Relaxed structures from a DFT study of vanadium on Mo's site beside a vacancy of Se in free-standing monolayer 2H-MoSe2

They can include metastable forms and reference structures, such as a clean host or a free molecule. Learned potentials proposed many of the starting structures, and made any amorphous part.

A slab (Mo35Se71V, charge +2, net moment 1 μB), relaxed in HSE06:
107
Lattice="19.6876 0 0 -9.8438 17.05 0 0 0 19" pbc="T T F"
Se 3.297 1.925 7.836
Se 16.393 1.901 7.834
Se 1.671 4.743 7.834
Se -1.66 4.765 7.811
Se -8.204 16.071 7.783
Se 8.198 16.066 7.822
Se 6.569 1.906 7.882
Se 9.845 1.902 7.895
Se 13.118 1.9 7.88
Se 4.933 4.748 7.9
Se 8.208 4.74 7.904
Se 11.483 4.742 7.906
Se 14.764 4.742 7.891
Se -3.291 7.581 7.896
Se 0.005 7.576 7.893
Se 3.291 7.579 7.893
Se 6.565 7.581 7.906
Se 9.847 7.579 7.908
Se 13.124 7.577 7.902
Se -4.922 10.417 7.901
Se -1.643 10.417 7.893
Se 1.638 10.419 7.896
Se 4.923 10.414 7.899
Se 8.203 10.408 7.904
Se 11.484 10.41 7.902
Se -6.565 13.246 7.884
Se 6.557 13.242 7.882
Se 9.848 13.239 7.872
Se -3.287 13.261 7.891
Se -0.002 13.261 7.892
Se 3.279 13.253 7.891
Se -4.923 16.111 7.876
Se -1.642 16.103 7.89
Se 1.632 16.106 7.891
Se 4.902 16.092 7.859
Se 0.009 1.848 7.963
Mo -1.653 2.922 9.44
V 9.89 16.905 9.388
Mo 3.239 0.031 9.484
Mo 6.558 0.014 9.533
Mo 9.838 0.008 9.544
Mo 13.134 0.006 9.531
Mo 4.92 2.841 9.535
Mo 11.491 2.838 9.549
Mo 14.77 2.838 9.526
Mo 1.668 2.888 9.465
Mo -0.001 5.632 9.509
Mo -3.259 5.669 9.538
Mo 3.268 5.681 9.545
Mo -1.645 8.518 9.543
Mo 1.652 8.519 9.544
Mo -3.279 11.368 9.549
Mo -0.006 11.367 9.547
Mo 3.282 11.361 9.549
Mo 9.844 11.37 9.55
Mo -4.937 14.217 9.532
Mo -1.647 14.207 9.543
Mo 1.642 14.209 9.543
Mo 4.925 14.217 9.532
Mo 8.213 14.196 9.517
Mo 11.47 14.216 9.516
Mo 6.559 17.041 9.486
Mo 8.201 2.841 9.551
Mo 6.569 5.689 9.557
Mo 9.843 5.687 9.561
Mo 13.132 5.683 9.554
Mo 4.919 8.524 9.556
Mo 8.205 8.52 9.562
Mo 11.49 8.522 9.561
Mo 14.761 8.523 9.555
Mo 6.561 11.364 9.551
Mo 13.122 11.363 9.55
Se 16.482 1.899 11.134
Se -8.268 16.181 11.131
Se 8.25 16.168 11.095
Se 3.224 1.906 11.153
Se 6.551 1.894 11.197
Se 9.846 1.895 11.203
Se 13.144 1.891 11.192
Se -1.605 4.693 11.187
Se 1.615 4.696 11.178
Se 4.918 4.733 11.193
Se 8.204 4.731 11.211
Se 11.49 4.732 11.206
Se 14.783 4.724 11.19
Se 0.003 7.542 11.171
Se -3.276 7.564 11.196
Se 3.276 7.569 11.205
Se 6.559 7.579 11.214
Se 9.848 7.578 11.217
Se 13.131 7.573 11.214
Se -4.92 10.424 11.205
Se -1.641 10.412 11.2
Se 1.635 10.415 11.198
Se 4.921 10.423 11.208
Se 8.204 10.422 11.207
Se 11.483 10.424 11.208
Se -6.58 13.28 11.184
Se -3.297 13.273 11.193
Se -0.002 13.265 11.196
Se 3.288 13.266 11.193
Se 6.572 13.276 11.187
Se 9.849 13.278 11.188
Se -4.963 16.133 11.158
Se -1.653 16.106 11.191
Se 1.645 16.109 11.188
Se 4.939 16.116 11.174

A slab (Mo35Se71V, charge -1), relaxed in r2SCAN+rVV10:
107
Lattice="19.822 0 0 -9.911 17.1663 0 0 0 19" pbc="T T F"
Se -0.001 1.851 7.759
Se 3.285 1.933 7.834
Se 16.535 1.932 7.832
Se -1.659 4.744 7.834
Se 1.659 4.744 7.834
Se -8.301 16.214 7.833
Se 8.301 16.214 7.833
Se 6.602 1.914 7.901
Se 9.91 1.912 7.919
Se 13.219 1.914 7.9
Se 4.957 4.771 7.899
Se 8.259 4.77 7.926
Se 11.562 4.77 7.926
Se 14.865 4.771 7.898
Se -3.306 7.622 7.899
Se 0 7.633 7.878
Se 3.306 7.622 7.899
Se 6.608 7.629 7.923
Se 9.911 7.628 7.932
Se 13.214 7.629 7.923
Se -4.958 10.487 7.914
Se -1.654 10.491 7.902
Se 1.653 10.491 7.902
Se 4.957 10.487 7.914
Se 8.258 10.487 7.92
Se 11.563 10.487 7.92
Se -6.611 13.348 7.889
Se 6.61 13.348 7.889
Se 9.911 13.341 7.887
Se -3.306 13.351 7.902
Se -0.001 13.353 7.905
Se 3.305 13.351 7.902
Se -4.961 16.214 7.875
Se -1.653 16.216 7.904
Se 1.652 16.216 7.904
Se 4.96 16.214 7.874
V -0.001 0.046 9.392
Mo -1.561 2.824 9.437
Mo 1.56 2.826 9.437
Mo 3.269 0.032 9.486
Mo 6.591 0.002 9.549
Mo 13.23 0.002 9.548
Mo 16.552 0.031 9.485
Mo 4.924 2.862 9.538
Mo 14.896 2.861 9.537
Mo -3.283 5.698 9.538
Mo 0 5.686 9.494
Mo 3.283 5.698 9.539
Mo -1.65 8.572 9.548
Mo 1.649 8.573 9.548
Mo -8.269 14.319 9.526
Mo -4.969 14.314 9.545
Mo 4.968 14.313 9.544
Mo 8.269 14.319 9.526
Mo 9.911 0 9.565
Mo 8.248 2.858 9.573
Mo 11.573 2.858 9.573
Mo 6.597 5.718 9.575
Mo 9.911 5.719 9.586
Mo 13.224 5.718 9.574
Mo -4.947 8.576 9.57
Mo 4.947 8.576 9.57
Mo 8.256 8.584 9.583
Mo 11.566 8.584 9.583
Mo -3.304 11.444 9.563
Mo 0 11.442 9.558
Mo 3.303 11.445 9.562
Mo -6.607 11.453 9.567
Mo 6.606 11.454 9.567
Mo 9.911 11.451 9.567
Mo -1.655 14.308 9.559
Mo 1.655 14.308 9.558
Se 3.177 1.91 11.145
Se 16.644 1.909 11.145
Se -8.36 16.331 11.094
Se 8.36 16.33 11.093
Se 6.565 1.903 11.21
Se 9.911 1.903 11.226
Se 13.256 1.903 11.209
Se -1.586 4.671 11.154
Se 1.586 4.672 11.155
Se 4.922 4.751 11.21
Se 8.247 4.761 11.235
Se 11.574 4.761 11.234
Se 14.899 4.751 11.209
Se -3.281 7.598 11.209
Se 0 7.582 11.181
Se 3.281 7.599 11.209
Se 6.594 7.626 11.233
Se 9.911 7.631 11.241
Se 13.227 7.626 11.233
Se -4.952 10.493 11.222
Se -1.65 10.479 11.211
Se 1.649 10.479 11.211
Se 4.952 10.494 11.222
Se 8.257 10.506 11.229
Se 11.564 10.505 11.229
Se -6.628 13.387 11.205
Se -3.317 13.363 11.21
Se 0 13.353 11.214
Se 3.317 13.363 11.209
Se 6.627 13.387 11.205
Se 9.911 13.387 11.199
Se -5.013 16.24 11.178
Se -1.669 16.217 11.213
Se 1.668 16.217 11.212
Se 5.012 16.24 11.177

A slab (Mo35Se71V, charge -1, net moment 2 μB), relaxed in r2SCAN+rVV10:
107
Lattice="19.822 0 0 -9.911 17.1663 0 0 0 19" pbc="T T F"
Se 3.314 1.931 7.831
Se 16.507 1.931 7.831
Se -1.674 4.775 7.822
Se 1.673 4.776 7.821
Se -8.217 16.166 7.777
Se 8.217 16.166 7.776
Se 0 1.832 7.921
Se 6.611 1.915 7.892
Se 9.911 1.912 7.91
Se 13.211 1.915 7.892
Se 4.959 4.775 7.897
Se 8.259 4.772 7.913
Se 11.562 4.772 7.914
Se 14.862 4.775 7.897
Se -3.308 7.63 7.891
Se 0 7.633 7.877
Se 3.307 7.63 7.89
Se 6.607 7.63 7.907
Se 9.911 7.628 7.914
Se 13.214 7.63 7.908
Se -4.95 10.482 7.898
Se -1.651 10.49 7.891
Se 1.651 10.49 7.891
Se 4.949 10.482 7.898
Se 8.255 10.484 7.897
Se 11.566 10.484 7.897
Se -6.586 13.328 7.865
Se -3.295 13.346 7.889
Se 3.295 13.346 7.889
Se 6.586 13.328 7.865
Se 9.911 13.34 7.866
Se 0 13.35 7.895
Se -4.939 16.211 7.867
Se -1.646 16.214 7.895
Se 1.646 16.214 7.894
Se 4.939 16.211 7.867
V 9.91 17.002 9.331
Mo -1.63 2.899 9.444
Mo 1.63 2.901 9.444
Mo 3.296 0.026 9.478
Mo 6.605 0.001 9.541
Mo 13.216 0.001 9.541
Mo 16.526 0.026 9.478
Mo 4.942 2.861 9.535
Mo 14.88 2.861 9.536
Mo -3.284 5.717 9.541
Mo 0 5.689 9.498
Mo 3.283 5.717 9.54
Mo -1.652 8.577 9.542
Mo 1.652 8.577 9.542
Mo -6.6 11.444 9.548
Mo 0 11.44 9.55
Mo 6.6 11.445 9.548
Mo 9.911 11.447 9.541
Mo -8.235 14.304 9.495
Mo -4.956 14.302 9.53
Mo 4.956 14.302 9.53
Mo 8.235 14.304 9.495
Mo 8.253 2.861 9.564
Mo 11.569 2.861 9.564
Mo 6.602 5.725 9.564
Mo 9.911 5.722 9.572
Mo 13.22 5.725 9.564
Mo -4.949 8.578 9.559
Mo 4.949 8.578 9.559
Mo 8.255 8.586 9.565
Mo 11.566 8.586 9.565
Mo -3.299 11.442 9.551
Mo 3.298 11.442 9.551
Mo -1.652 14.305 9.55
Mo 1.652 14.305 9.55
Mo 0 17.164 9.558
Se 3.211 1.913 11.142
Se 16.611 1.913 11.142
Se -8.331 16.284 11.089
Se 8.331 16.285 11.089
Se 6.581 1.903 11.205
Se 9.911 1.904 11.217
Se 13.24 1.902 11.205
Se -1.605 4.713 11.174
Se 1.605 4.714 11.174
Se 4.933 4.759 11.201
Se 8.251 4.766 11.223
Se 11.57 4.766 11.224
Se 14.889 4.759 11.201
Se -3.289 7.615 11.206
Se 0 7.592 11.176
Se 3.289 7.615 11.206
Se 6.6 7.632 11.221
Se 9.911 7.636 11.223
Se 13.222 7.632 11.221
Se -4.952 10.494 11.21
Se -1.649 10.482 11.205
Se 1.649 10.482 11.205
Se 4.951 10.494 11.21
Se 8.26 10.508 11.208
Se 11.562 10.508 11.208
Se 0 13.35 11.206
Se -6.618 13.372 11.189
Se -3.312 13.358 11.201
Se 3.312 13.358 11.201
Se 6.618 13.372 11.189
Se 9.911 13.391 11.157
Se -4.995 16.23 11.167
Se -1.662 16.213 11.207
Se 1.662 16.213 11.207
Se 4.995 16.23 11.167

A slab (Mo35Se71V, charge -1, net moment 4 μB), relaxed in r2SCAN+rVV10:
107
Lattice="19.822 0 0 -9.911 17.1663 0 0 0 19" pbc="T T F"
Se 3.357 1.906 7.807
Se 16.475 1.888 7.814
Se -1.666 4.842 7.791
Se 1.665 4.811 7.81
Se -8.218 16.174 7.778
Se 8.213 16.178 7.806
Se 6.627 1.906 7.886
Se 9.911 1.907 7.904
Se 13.197 1.908 7.884
Se 4.962 4.774 7.89
Se 8.262 4.77 7.906
Se 11.56 4.77 7.907
Se 14.86 4.775 7.886
Se -3.312 7.649 7.892
Se 0.002 7.648 7.885
Se 3.31 7.645 7.885
Se 6.609 7.632 7.905
Se 9.911 7.63 7.911
Se 13.213 7.634 7.906
Se -4.953 10.492 7.905
Se -1.652 10.498 7.898
Se 1.65 10.497 7.897
Se 4.951 10.487 7.9
Se 8.256 10.485 7.901
Se 11.566 10.486 7.904
Se -6.595 13.337 7.881
Se -3.295 13.347 7.896
Se -0.001 13.35 7.901
Se 3.292 13.342 7.893
Se 6.594 13.331 7.877
Se 9.914 13.336 7.868
Se -4.933 16.204 7.871
Se -1.644 16.208 7.896
Se 1.641 16.208 7.896
Se 4.916 16.19 7.863
Se 0.001 1.868 7.951
V 9.954 17.017 9.345
Mo 1.731 2.899 9.42
Mo 18.109 2.955 9.4
Mo 3.308 0.014 9.489
Mo 6.613 -0.001 9.543
Mo 13.21 -0.001 9.542
Mo 4.957 2.846 9.526
Mo 14.869 2.85 9.523
Mo -3.29 5.726 9.527
Mo -0.001 5.711 9.506
Mo 3.287 5.732 9.526
Mo -1.652 8.589 9.548
Mo 1.657 8.588 9.546
Mo 9.91 11.448 9.549
Mo -8.259 14.307 9.509
Mo -4.953 14.305 9.54
Mo 4.949 14.301 9.538
Mo 8.257 14.302 9.507
Mo 6.579 17.141 9.491
Mo 8.26 2.86 9.559
Mo 11.564 2.858 9.558
Mo 6.607 5.723 9.556
Mo 9.911 5.721 9.566
Mo 13.218 5.723 9.556
Mo -4.955 8.586 9.561
Mo 4.951 8.583 9.558
Mo 8.257 8.585 9.564
Mo 11.564 8.584 9.565
Mo -6.604 11.448 9.557
Mo -3.3 11.446 9.56
Mo 0 11.444 9.558
Mo 3.301 11.443 9.557
Mo 6.601 11.443 9.554
Mo -1.65 14.305 9.557
Mo 1.65 14.303 9.556
Mo -0.001 17.164 9.558
Se 16.595 1.898 11.133
Se -8.325 16.298 11.116
Se 8.318 16.29 11.091
Se 3.245 1.904 11.158
Se 6.592 1.903 11.202
Se 9.911 1.905 11.216
Se 13.235 1.905 11.201
Se -1.62 4.726 11.17
Se 1.628 4.711 11.157
Se 4.932 4.756 11.183
Se 8.252 4.766 11.218
Se 11.57 4.765 11.217
Se 14.89 4.754 11.187
Se -3.295 7.617 11.203
Se 0.003 7.606 11.183
Se 3.294 7.616 11.205
Se 6.601 7.627 11.217
Se 9.91 7.631 11.222
Se 13.219 7.627 11.219
Se -4.955 10.496 11.217
Se -1.65 10.487 11.215
Se 1.651 10.485 11.213
Se 4.953 10.491 11.215
Se 8.259 10.501 11.213
Se 11.561 10.502 11.213
Se -6.623 13.378 11.194
Se -3.31 13.359 11.21
Se 0 13.352 11.215
Se 3.308 13.353 11.209
Se 6.621 13.37 11.192
Se 9.914 13.382 11.178
Se -4.981 16.227 11.177
Se -1.659 16.214 11.212
Se 1.656 16.213 11.21
Se 4.963 16.212 11.185

A slab (Mo35Se71V, charge -1), relaxed in HSE06:
107
Lattice="19.6876 0 0 -9.8438 17.05 0 0 0 19" pbc="T T F"
Se -0.001 1.836 7.772
Se 3.262 1.921 7.846
Se 16.425 1.921 7.847
Se -1.648 4.707 7.845
Se 1.649 4.707 7.845
Se -8.25 16.108 7.846
Se 8.249 16.108 7.847
Se 6.557 1.901 7.906
Se 9.844 1.899 7.923
Se 13.131 1.901 7.907
Se 4.923 4.739 7.905
Se 8.203 4.738 7.928
Se 11.485 4.738 7.928
Se 14.764 4.739 7.905
Se -3.283 7.569 7.905
Se 0 7.579 7.884
Se 3.283 7.569 7.905
Se 6.563 7.577 7.925
Se 9.844 7.577 7.933
Se 13.125 7.577 7.925
Se -4.924 10.416 7.918
Se -1.643 10.42 7.907
Se 1.643 10.42 7.907
Se 4.924 10.416 7.918
Se 8.202 10.416 7.923
Se 11.485 10.416 7.923
Se -6.569 13.26 7.897
Se -3.285 13.261 7.907
Se 0 13.263 7.909
Se 3.284 13.262 7.908
Se 6.568 13.261 7.898
Se 9.843 13.251 7.895
Se -4.929 16.106 7.882
Se -1.642 16.107 7.909
Se 1.642 16.107 7.909
Se 4.928 16.106 7.883
V 0 0.05 9.399
Mo -1.548 2.804 9.443
Mo 1.547 2.804 9.442
Mo 3.249 0.034 9.489
Mo 6.547 0.003 9.547
Mo 13.14 0.003 9.548
Mo 16.438 0.033 9.491
Mo 4.893 2.845 9.538
Mo 14.794 2.844 9.539
Mo 0 5.647 9.496
Mo -3.263 5.658 9.54
Mo 3.263 5.658 9.539
Mo -1.638 8.514 9.546
Mo 1.638 8.514 9.546
Mo -4.936 14.217 9.544
Mo 4.935 14.217 9.545
Mo 8.216 14.22 9.53
Mo 11.472 14.22 9.529
Mo 9.844 0 9.562
Mo 8.193 2.839 9.569
Mo 11.494 2.839 9.57
Mo 6.554 5.681 9.57
Mo 9.844 5.681 9.58
Mo 13.134 5.68 9.571
Mo -4.914 8.518 9.567
Mo 4.914 8.518 9.567
Mo 8.2 8.526 9.578
Mo 11.487 8.525 9.578
Mo -6.563 11.376 9.564
Mo -3.282 11.367 9.559
Mo 0 11.364 9.555
Mo 3.281 11.367 9.56
Mo 6.563 11.376 9.565
Mo 9.844 11.372 9.565
Mo -1.644 14.211 9.556
Mo 1.644 14.211 9.556
Se 3.16 1.899 11.142
Se 16.528 1.898 11.143
Se -8.303 16.22 11.09
Se 8.304 16.22 11.091
Se 6.524 1.891 11.2
Se 9.843 1.891 11.214
Se 13.163 1.891 11.201
Se -1.574 4.641 11.151
Se 1.574 4.64 11.151
Se 4.892 4.721 11.202
Se 8.193 4.73 11.222
Se 11.495 4.73 11.223
Se 14.795 4.721 11.203
Se -3.26 7.548 11.2
Se 0 7.532 11.173
Se 3.26 7.547 11.2
Se 6.551 7.575 11.222
Se 9.844 7.579 11.228
Se 13.136 7.575 11.222
Se -4.919 10.422 11.211
Se -1.639 10.408 11.201
Se 1.638 10.408 11.201
Se 4.919 10.422 11.212
Se 8.201 10.432 11.218
Se 11.486 10.432 11.218
Se -6.583 13.295 11.198
Se -3.295 13.272 11.2
Se 0 13.262 11.203
Se 3.294 13.272 11.2
Se 6.583 13.295 11.198
Se 9.844 13.292 11.195
Se -4.977 16.13 11.171
Se -1.656 16.107 11.202
Se 1.656 16.107 11.203
Se 4.976 16.13 11.172

A slab (Mo35Se71V, charge -1, net moment 2 μB), relaxed in HSE06:
107
Lattice="19.6876 0 0 -9.8438 17.05 0 0 0 19" pbc="T T F"
Se 3.299 1.919 7.841
Se 16.388 1.92 7.838
Se -1.664 4.738 7.829
Se 1.665 4.736 7.831
Se -8.154 16.06 7.784
Se 8.154 16.059 7.783
Se -0.001 1.818 7.917
Se 6.569 1.902 7.902
Se 9.843 1.9 7.919
Se 13.117 1.902 7.9
Se 4.929 4.744 7.905
Se 8.204 4.741 7.921
Se 11.483 4.741 7.92
Se 14.759 4.746 7.903
Se -3.285 7.578 7.897
Se 0.001 7.578 7.885
Se 3.286 7.577 7.898
Se 6.564 7.58 7.915
Se 9.844 7.579 7.921
Se 13.124 7.58 7.914
Se -4.915 10.412 7.906
Se -1.639 10.418 7.899
Se 1.639 10.418 7.899
Se 4.916 10.412 7.906
Se 8.199 10.416 7.904
Se 11.489 10.416 7.904
Se -6.539 13.24 7.872
Se 6.539 13.24 7.872
Se -3.271 13.257 7.898
Se 0 13.26 7.905
Se 3.271 13.256 7.897
Se 9.844 13.256 7.877
Se -4.904 16.103 7.879
Se -1.635 16.104 7.904
Se 1.633 16.104 7.903
Se 4.903 16.103 7.877
V 9.843 16.883 9.337
Mo -1.627 2.872 9.442
Mo 1.626 2.87 9.445
Mo 3.28 0.034 9.484
Mo 6.564 0.002 9.545
Mo 13.123 0.002 9.543
Mo 16.406 0.035 9.481
Mo 4.912 2.845 9.538
Mo 14.775 2.846 9.535
Mo 0 5.645 9.499
Mo -3.264 5.678 9.539
Mo 3.264 5.677 9.541
Mo -1.641 8.518 9.542
Mo 1.641 8.518 9.542
Mo -6.554 11.368 9.548
Mo 6.555 11.368 9.548
Mo 9.844 11.371 9.541
Mo -8.176 14.208 9.497
Mo -4.921 14.206 9.533
Mo 4.921 14.206 9.532
Mo 8.176 14.209 9.496
Mo 9.844 -0.001 9.56
Mo 8.198 2.844 9.566
Mo 11.489 2.845 9.565
Mo 6.559 5.689 9.565
Mo 9.844 5.686 9.572
Mo 13.128 5.689 9.563
Mo -4.916 8.521 9.558
Mo 4.916 8.52 9.559
Mo 8.2 8.53 9.564
Mo 11.488 8.53 9.564
Mo -3.276 11.364 9.552
Mo 0 11.362 9.551
Mo 3.276 11.364 9.552
Mo -1.64 14.209 9.553
Mo 1.64 14.209 9.552
Se 3.2 1.902 11.143
Se 16.486 1.902 11.14
Se 9.843 13.305 11.148
Se -8.271 16.17 11.089
Se 8.266 16.171 11.089
Se 6.54 1.892 11.2
Se 9.844 1.894 11.211
Se 13.148 1.892 11.198
Se -1.597 4.677 11.163
Se 1.596 4.678 11.164
Se 4.902 4.73 11.196
Se 8.197 4.737 11.217
Se 11.492 4.737 11.216
Se 14.786 4.73 11.194
Se 0 7.537 11.168
Se -3.266 7.562 11.198
Se 3.267 7.562 11.199
Se 6.557 7.583 11.214
Se 9.844 7.587 11.215
Se 13.131 7.583 11.213
Se -4.918 10.422 11.203
Se -1.637 10.409 11.198
Se 1.638 10.409 11.198
Se 4.918 10.423 11.203
Se 8.204 10.439 11.201
Se 11.483 10.439 11.201
Se -6.572 13.282 11.183
Se -3.289 13.266 11.196
Se 0 13.258 11.201
Se 3.289 13.267 11.195
Se 6.571 13.282 11.183
Se -4.958 16.121 11.164
Se -1.649 16.103 11.203
Se 1.65 16.103 11.203
Se 4.957 16.122 11.162

A slab (Mo35Se71V, charge -1), relaxed in HSE06:
107
Lattice="19.6876 0 0 -9.8438 17.05 0 0 0 19" pbc="T T F"
Se 0 1.837 7.772
Se 3.263 1.919 7.847
Se 16.424 1.919 7.847
Se -1.649 4.707 7.845
Se 1.649 4.706 7.845
Se -8.248 16.106 7.847
Se 8.248 16.106 7.847
Se 6.557 1.899 7.907
Se 9.844 1.897 7.923
Se 13.131 1.899 7.907
Se 4.924 4.737 7.906
Se 8.203 4.736 7.928
Se 11.485 4.736 7.928
Se 14.764 4.737 7.906
Se -3.283 7.568 7.906
Se 0 7.578 7.885
Se 3.283 7.568 7.906
Se 6.563 7.575 7.926
Se 9.844 7.575 7.933
Se 13.125 7.575 7.926
Se -4.924 10.414 7.919
Se -1.643 10.418 7.908
Se 1.643 10.418 7.908
Se 4.924 10.414 7.919
Se 8.202 10.415 7.924
Se 11.485 10.415 7.924
Se -6.568 13.258 7.898
Se -3.284 13.26 7.909
Se 0 13.261 7.91
Se 3.284 13.26 7.909
Se 6.568 13.258 7.898
Se 9.844 13.25 7.896
Se -4.928 16.104 7.884
Se -1.642 16.105 7.91
Se 1.641 16.105 7.91
Se 4.928 16.104 7.883
V 0 0.049 9.4
Mo -1.548 2.804 9.442
Mo 1.549 2.804 9.442
Mo 3.25 0.031 9.491
Mo 6.548 0.001 9.548
Mo 13.14 0.001 9.548
Mo 16.438 0.031 9.491
Mo 4.894 2.843 9.539
Mo 14.794 2.843 9.539
Mo 0 5.646 9.496
Mo -3.263 5.657 9.54
Mo 3.263 5.657 9.54
Mo -1.638 8.513 9.547
Mo 1.638 8.513 9.547
Mo -4.935 14.216 9.546
Mo 4.935 14.216 9.545
Mo 8.215 14.218 9.53
Mo 11.472 14.218 9.53
Mo 9.844 -0.002 9.563
Mo 8.193 2.838 9.57
Mo 11.494 2.838 9.57
Mo 6.554 5.679 9.571
Mo 9.844 5.68 9.581
Mo 13.134 5.679 9.571
Mo -4.914 8.516 9.568
Mo 4.914 8.516 9.568
Mo 8.2 8.524 9.578
Mo 11.487 8.524 9.578
Mo -6.563 11.374 9.565
Mo -3.281 11.365 9.561
Mo 0 11.362 9.557
Mo 3.281 11.365 9.561
Mo 6.563 11.374 9.565
Mo 9.844 11.37 9.566
Mo -1.644 14.209 9.558
Mo 1.644 14.209 9.557
Se 3.16 1.897 11.143
Se 16.528 1.897 11.142
Se -8.302 16.218 11.092
Se 8.302 16.218 11.092
Se 6.524 1.889 11.202
Se 9.844 1.889 11.215
Se 13.164 1.889 11.201
Se -1.574 4.639 11.152
Se 1.574 4.639 11.151
Se 4.892 4.719 11.203
Se 8.193 4.728 11.223
Se 11.495 4.728 11.223
Se 14.795 4.719 11.203
Se -3.26 7.546 11.201
Se 0 7.53 11.173
Se 3.26 7.546 11.201
Se 6.551 7.573 11.222
Se 9.844 7.578 11.228
Se 13.136 7.573 11.223
Se -4.919 10.42 11.213
Se -1.638 10.406 11.203
Se 1.638 10.406 11.203
Se 4.919 10.42 11.212
Se 8.201 10.431 11.219
Se 11.486 10.431 11.219
Se -6.583 13.293 11.199
Se -3.294 13.27 11.201
Se 0 13.26 11.205
Se 3.294 13.27 11.201
Se 6.582 13.293 11.199
Se 9.844 13.29 11.196
Se -4.976 16.128 11.173
Se -1.656 16.105 11.204
Se 1.656 16.105 11.204
Se 4.976 16.128 11.173

A slab (Mo35Se71V, charge -2, net moment 1 μB), relaxed in r2SCAN+rVV10:
107
Lattice="19.822 0 0 -9.911 17.1663 0 0 0 19" pbc="T T F"
Se 0.008 1.846 7.781
Se 3.297 1.921 7.824
Se 16.534 1.924 7.831
Se -1.655 4.759 7.82
Se 1.661 4.781 7.804
Se -8.252 16.196 7.803
Se 8.243 16.184 7.792
Se 6.605 1.909 7.891
Se 9.913 1.909 7.911
Se 13.221 1.909 7.894
Se 4.954 4.771 7.885
Se 8.259 4.766 7.911
Se 11.567 4.765 7.913
Se 14.872 4.767 7.892
Se -3.303 7.625 7.886
Se -0.001 7.645 7.864
Se 3.304 7.633 7.881
Se 6.606 7.628 7.903
Se 9.913 7.626 7.912
Se 13.219 7.626 7.906
Se -4.951 10.486 7.898
Se -1.653 10.496 7.888
Se 1.65 10.498 7.887
Se 4.95 10.487 7.895
Se 8.255 10.486 7.897
Se 11.567 10.487 7.899
Se -6.597 13.342 7.871
Se 6.591 13.338 7.868
Se 9.909 13.344 7.868
Se -3.3 13.351 7.891
Se -0.001 13.355 7.895
Se 3.296 13.351 7.889
Se -4.949 16.212 7.867
Se -1.65 16.214 7.897
Se 1.649 16.215 7.897
Se 4.948 16.212 7.869
V 9.878 17.122 9.347
Mo -1.569 2.854 9.433
Mo 1.582 2.891 9.412
Mo 3.292 0.02 9.484
Mo 16.535 0.018 9.484
Mo 4.93 2.861 9.523
Mo 14.896 2.857 9.53
Mo -3.278 5.706 9.528
Mo 0.004 5.707 9.483
Mo 3.279 5.714 9.522
Mo -1.649 8.582 9.535
Mo 1.649 8.584 9.533
Mo -6.601 11.45 9.548
Mo -3.3 11.445 9.55
Mo -0.001 11.445 9.547
Mo 3.298 11.445 9.548
Mo 6.599 11.448 9.547
Mo 9.909 11.448 9.542
Mo -8.253 14.31 9.501
Mo -4.959 14.308 9.534
Mo 4.956 14.305 9.533
Mo 8.243 14.307 9.5
Mo -3.312 17.164 9.542
Mo 3.311 17.164 9.544
Mo 8.25 2.856 9.561
Mo 11.574 2.855 9.563
Mo 6.597 5.721 9.556
Mo 9.912 5.718 9.568
Mo 13.227 5.718 9.56
Mo -4.944 8.577 9.555
Mo 4.946 8.58 9.552
Mo 8.255 8.584 9.56
Mo 11.568 8.583 9.562
Mo -1.653 14.306 9.551
Mo 1.651 14.306 9.551
Mo 0 17.163 9.559
Se 3.174 1.922 11.123
Se 16.647 1.906 11.138
Se -8.359 16.308 11.079
Se 8.339 16.296 11.093
Se 6.567 1.904 11.199
Se 9.911 1.904 11.215
Se 13.255 1.902 11.202
Se -1.579 4.689 11.153
Se 1.588 4.701 11.154
Se 4.92 4.755 11.188
Se 8.246 4.764 11.216
Se 11.575 4.763 11.219
Se 14.904 4.752 11.196
Se -3.28 7.604 11.197
Se 0.001 7.598 11.168
Se 3.283 7.607 11.193
Se 6.595 7.628 11.212
Se 9.911 7.633 11.218
Se 13.227 7.627 11.215
Se -4.952 10.493 11.207
Se -1.649 10.483 11.201
Se 1.648 10.483 11.2
Se 4.95 10.492 11.205
Se 8.257 10.505 11.205
Se 11.563 10.506 11.206
Se -6.625 13.381 11.189
Se -3.315 13.359 11.201
Se -0.001 13.351 11.206
Se 3.312 13.358 11.2
Se 6.62 13.376 11.189
Se 9.908 13.389 11.166
Se -5 16.232 11.175
Se -1.665 16.214 11.207
Se 1.663 16.213 11.208
Se 4.999 16.229 11.173
